Relaxed structures: Im-3m Cr(100) on P42/mnm GeO2(100)

3 cells of Cr(100) on 2 of GeO2(100), with [010] along [001]; the film is strained by −0.6% and −2.6% in the plane and +1.7% along its normal. The learned potential PET-MAD placed the film on the substrate, for up to three pairs of terminations. DFT then relaxed up to 6 Å on each side of the interface, with the rest of the substrate held and the rest of the film rigid, and the same atoms of each slab alone.

The interface (Cr24Ge16O32), relaxed in r2SCAN+rVV10:
72
Lattice="2.8753 0 0 0 8.7991 0 0 0 43.2" pbc="T T F"
O 2.874 1.603 6.925
O 2.874 6.002 6.925
Ge 1.437 2.125 7.898
Ge 1.437 6.524 7.898
O 0 3.203 8.668
O 0 7.603 8.668
O 1.438 0.923 9.282
O 1.438 5.323 9.282
Ge 0 0.002 10.096
Ge 0 4.402 10.096
O 1.438 3.545 10.941
O 1.438 7.944 10.941
O 0 1.345 11.448
O 0 5.744 11.448
Ge 1.438 2.2 12.299
Ge 1.438 6.599 12.299
O 0 3.055 13.155
O 0 7.455 13.155
O 1.438 0.856 13.643
O 1.438 5.255 13.643
Ge 0 0 14.499
Ge 0 4.4 14.499
O 1.438 3.544 15.354
O 1.438 7.943 15.354
O 0 1.344 15.843
O 0 5.744 15.843
Ge 1.438 2.2 16.698
Ge 1.438 6.599 16.698
O 0 3.055 17.554
O 0 7.455 17.554
O 1.438 0.856 18.043
O 1.438 5.255 18.043
Ge 0 0 18.898
Ge 0 4.4 18.898
O 1.437 7.952 19.749
O 1.437 3.538 19.775
O 0.009 1.306 20.286
O 2.873 5.746 20.253
Ge 1.446 2.17 21.111
Ge 1.436 6.644 21.083
O 0.009 3.053 21.964
O 2.873 7.484 21.964
O 1.442 5.31 22.449
O 1.43 0.897 22.579
Ge 0.004 4.436 23.23
Ge 2.867 0.006 23.45
O 1.438 2.994 25.618
O 1.441 5.776 25.583
Cr 0.001 4.383 25.752
Cr 2.849 7.427 25.816
Cr 0.009 1.388 25.903
Cr 1.433 0.003 27.456
Cr 1.433 5.877 27.523
Cr 1.436 2.94 27.555
Cr 2.872 1.477 28.948
Cr 2.872 4.412 28.936
Cr 2.871 7.342 28.927
Cr 1.434 0.011 30.435
Cr 1.434 2.943 30.444
Cr 1.433 5.881 30.434
Cr 2.871 1.479 31.907
Cr 2.871 4.412 31.907
Cr 2.871 7.345 31.907
Cr 1.434 0.012 33.408
Cr 1.434 2.945 33.408
Cr 1.434 5.878 33.408
Cr 2.871 1.479 34.91
Cr 2.871 4.412 34.91
Cr 2.871 7.345 34.91
Cr 1.434 0.012 36.41
Cr 1.434 2.945 36.41
Cr 1.434 5.878 36.41

The strained slab of Im-3m Cr(100) alone (Cr24), relaxed in r2SCAN+rVV10:
24
Lattice="2.8753 0 0 0 8.7991 0 0 0 24" pbc="T T F"
Cr 2.867 1.623 6.8
Cr 2.867 4.556 6.8
Cr 2.867 7.489 6.8
Cr 1.43 0.156 8.27
Cr 1.43 3.089 8.27
Cr 1.43 6.022 8.27
Cr 2.867 1.623 9.776
Cr 2.867 4.556 9.776
Cr 2.867 7.489 9.776
Cr 1.43 0.156 11.264
Cr 1.43 3.089 11.264
Cr 1.43 6.022 11.264
Cr 2.867 1.623 12.751
Cr 2.867 4.556 12.751
Cr 2.867 7.489 12.751
Cr 1.429 0.156 14.252
Cr 1.429 3.089 14.252
Cr 1.429 6.022 14.252
Cr 2.867 1.623 15.753
Cr 2.867 4.556 15.753
Cr 2.867 7.489 15.753
Cr 1.429 0.156 17.254
Cr 1.429 3.089 17.254
Cr 1.429 6.022 17.254
